Relaxed structures: P63/mmc MoS2(0001) on P42/mnm SnO2(100)

7 cells of MoS2(0001) on 4 of SnO2(100), with [11-20] along [001]; the film is strained by +4.2% and −4.4% in the plane and +0.6% along its normal. The learned potential PET-MAD placed the film on the substrate, for up to three pairs of terminations. DFT then relaxed up to 6 Å on each side of the interface, with the rest of the substrate held and the rest of the film rigid, and the same atoms of each slab alone.

The interface (28 Mo, 64 O, 56 S and 32 Sn atoms), relaxed in r2SCAN+rVV10:
180
Lattice="3.2048 0 0 0 19.0078 0 0 0 57.6" pbc="T T F"
O 3.204 1.725 7.24
O 3.204 6.477 7.24
O 3.204 11.229 7.24
O 3.204 15.981 7.24
Sn 1.601 2.321 8.275
Sn 1.601 7.073 8.275
Sn 1.601 11.825 8.275
Sn 1.601 16.577 8.275
O 0 3.425 9.134
O 0 8.177 9.134
O 0 12.929 9.134
O 0 17.681 9.134
O 1.601 0.973 9.792
O 1.601 5.725 9.792
O 1.601 10.477 9.792
O 1.601 15.229 9.792
Sn 3.203 0.005 10.676
Sn 3.203 4.757 10.676
Sn 3.203 9.509 10.676
Sn 3.203 14.261 10.676
O 1.601 3.822 11.584
O 1.601 8.574 11.584
O 1.601 13.326 11.584
O 1.601 18.078 11.584
O 0 1.451 12.136
O 0 6.203 12.136
O 0 10.955 12.136
O 0 15.707 12.136
Sn 1.602 2.376 13.048
Sn 1.602 7.128 13.048
Sn 1.602 11.88 13.048
Sn 1.602 16.632 13.048
O 0 3.3 13.972
O 0 8.052 13.972
O 0 12.803 13.972
O 0 17.555 13.972
O 1.602 0.923 14.501
O 1.602 5.676 14.501
O 1.602 10.427 14.501
O 1.602 15.179 14.501
Sn 0 0 15.424
Sn 0 4.752 15.424
Sn 0 9.504 15.424
Sn 0 14.256 15.424
O 1.602 3.828 16.348
O 1.602 8.58 16.348
O 1.602 13.332 16.348
O 1.602 18.084 16.348
O 0 1.452 16.877
O 0 6.204 16.877
O 0 10.956 16.877
O 0 15.708 16.877
Sn 1.602 2.376 17.8
Sn 1.602 7.128 17.8
Sn 1.602 11.88 17.8
Sn 1.602 16.632 17.8
O 0 3.3 18.724
O 0 8.052 18.724
O 0 12.803 18.724
O 0 17.555 18.724
O 1.602 0.923 19.253
O 1.602 5.676 19.253
O 1.602 10.427 19.253
O 1.602 15.179 19.253
Sn 0 0 20.176
Sn 0 4.752 20.176
Sn 0 9.504 20.176
Sn 0 14.256 20.176
O 1.603 3.821 21.087
O 1.605 8.575 21.09
O 1.603 13.326 21.088
O 1.6 18.077 21.085
O 3.203 1.438 21.646
O 0.008 6.193 21.648
O 0.003 10.945 21.644
O 3.198 15.695 21.643
Sn 1.601 2.379 22.548
Sn 1.606 11.886 22.548
Sn 1.593 16.636 22.545
Sn 1.613 7.134 22.551
O 0 3.357 23.424
O 0.015 8.108 23.438
O 0.003 12.859 23.433
O 3.192 17.612 23.423
O 1.585 1.06 24.105
O 1.611 5.813 24.107
O 1.624 10.563 24.1
O 1.597 15.313 24.098
Sn 0.011 4.693 24.942
Sn 0.042 9.454 24.949
Sn 3.201 14.202 24.946
Sn 3.17 18.946 24.943
O 1.615 4.05 25.956
O 1.652 8.839 25.982
O 1.598 13.583 25.974
O 1.562 18.302 25.954
S 1.792 11.072 28.645
S 2.731 0.21 28.672
S 0.874 2.909 28.673
S 2.256 5.643 28.662
S 0.404 8.341 28.667
S 3.173 13.78 28.667
S 1.344 16.494 28.657
Mo 2.536 2.015 30.231
Mo 0.706 4.729 30.212
Mo 2.065 7.45 30.222
Mo 0.241 10.162 30.201
Mo 1.621 12.878 30.211
Mo 2.999 15.59 30.215
Mo 1.177 18.305 30.214
S 2.725 0.197 31.774
S 0.879 2.925 31.779
S 2.255 5.633 31.767
S 0.41 8.36 31.771
S 1.794 11.062 31.756
S 3.172 13.779 31.769
S 1.346 16.493 31.768
S 1.2 1.116 34.919
S 2.573 3.831 34.919
S 0.742 6.546 34.919
S 2.116 9.262 34.919
S 0.284 11.977 34.919
S 1.658 14.693 34.919
S 3.031 17.408 34.919
Mo 2.747 2.02 36.475
Mo 0.916 4.735 36.475
Mo 2.289 7.451 36.475
Mo 0.458 10.166 36.475
Mo 1.832 12.881 36.475
Mo 0 15.597 36.475
Mo 1.374 18.312 36.475
S 1.2 1.116 38.033
S 2.573 3.832 38.033
S 0.742 6.547 38.033
S 2.115 9.262 38.033
S 0.284 11.978 38.033
S 1.657 14.693 38.033
S 3.031 17.409 38.033
S 2.744 2.017 41.156
S 0.912 4.732 41.156
S 2.286 7.448 41.156
S 0.455 10.163 41.156
S 1.828 12.879 41.156
S 3.202 15.594 41.156
S 1.37 18.309 41.156
Mo 1.196 1.113 42.714
Mo 2.57 3.828 42.714
Mo 0.739 6.543 42.714
Mo 2.112 9.259 42.714
Mo 0.281 11.974 42.714
Mo 1.654 14.69 42.714
Mo 3.028 17.405 42.714
S 2.744 2.017 44.271
S 0.913 4.732 44.271
S 2.287 7.448 44.271
S 0.455 10.163 44.271
S 1.829 12.879 44.271
S 3.202 15.594 44.271
S 1.371 18.309 44.271
S 1.171 1.095 47.33
S 2.544 3.811 47.33
S 0.713 6.526 47.33
S 2.086 9.242 47.33
S 0.255 11.957 47.33
S 1.628 14.672 47.33
S 3.002 17.388 47.33
Mo 2.72 2 48.887
Mo 0.888 4.716 48.887
Mo 2.262 7.431 48.887
Mo 0.43 10.147 48.887
Mo 1.804 12.862 48.887
Mo 3.177 15.577 48.887
Mo 1.346 18.293 48.887
S 1.174 1.096 50.444
S 2.547 3.811 50.444
S 0.716 6.526 50.444
S 2.089 9.242 50.444
S 0.258 11.957 50.444
S 1.631 14.673 50.444
S 3.005 17.388 50.444

The strained slab of P63/mmc MoS2(0001) alone (28 Mo and 56 S atoms), relaxed in r2SCAN+rVV10:
84
Lattice="3.2048 0 0 0 19.0078 0 0 0 35.84" pbc="T T F"
S 2.735 0.225 7.049
S 0.903 2.941 7.049
S 2.277 5.657 7.048
S 0.445 8.372 7.048
S 1.818 11.087 7.048
S 3.192 13.801 7.048
S 1.361 16.516 7.048
Mo 2.558 2.037 8.602
Mo 0.727 4.753 8.602
Mo 2.1 7.468 8.602
Mo 0.268 10.183 8.602
Mo 1.642 12.898 8.602
Mo 3.015 15.613 8.602
Mo 1.185 18.328 8.602
S 2.735 0.225 10.154
S 0.903 2.941 10.154
S 2.276 5.657 10.154
S 0.445 8.372 10.154
S 1.818 11.087 10.155
S 3.192 13.801 10.155
S 1.361 16.517 10.154
S 1.151 1.127 13.236
S 2.525 3.842 13.236
S 0.693 6.558 13.236
S 2.067 9.273 13.236
S 0.236 11.989 13.236
S 1.609 14.704 13.236
S 2.982 17.419 13.236
Mo 2.699 2.031 14.792
Mo 0.867 4.747 14.792
Mo 2.241 7.462 14.792
Mo 0.41 10.177 14.792
Mo 1.783 12.893 14.792
Mo 3.156 15.608 14.792
Mo 1.325 18.324 14.792
S 1.151 1.128 16.35
S 2.524 3.843 16.35
S 0.693 6.559 16.35
S 2.067 9.274 16.35
S 0.235 11.989 16.35
S 1.609 14.705 16.35
S 2.982 17.42 16.35
S 2.695 2.028 19.473
S 0.864 4.744 19.473
S 2.237 7.459 19.473
S 0.406 10.175 19.473
S 1.779 12.89 19.473
S 3.153 15.605 19.473
S 1.321 18.321 19.473
Mo 1.148 1.124 21.03
Mo 2.521 3.84 21.03
Mo 0.69 6.555 21.03
Mo 2.063 9.27 21.03
Mo 0.232 11.986 21.03
Mo 1.606 14.701 21.03
Mo 2.979 17.416 21.03
S 2.696 2.029 22.587
S 0.864 4.744 22.587
S 2.238 7.459 22.587
S 0.407 10.175 22.587
S 1.78 12.89 22.587
S 3.154 15.605 22.587
S 1.322 18.321 22.587
S 1.122 1.107 25.647
S 2.495 3.822 25.647
S 0.664 6.537 25.647
S 2.038 9.253 25.647
S 0.206 11.968 25.647
S 1.58 14.684 25.647
S 2.953 17.399 25.647
Mo 2.671 2.012 27.204
Mo 0.839 4.727 27.204
Mo 2.213 7.443 27.204
Mo 0.382 10.158 27.204
Mo 1.755 12.873 27.204
Mo 3.129 15.589 27.204
Mo 1.297 18.304 27.204
S 1.125 1.107 28.761
S 2.498 3.822 28.761
S 0.667 6.538 28.761
S 2.041 9.253 28.761
S 0.209 11.969 28.761
S 1.583 14.684 28.761
S 2.956 17.399 28.761
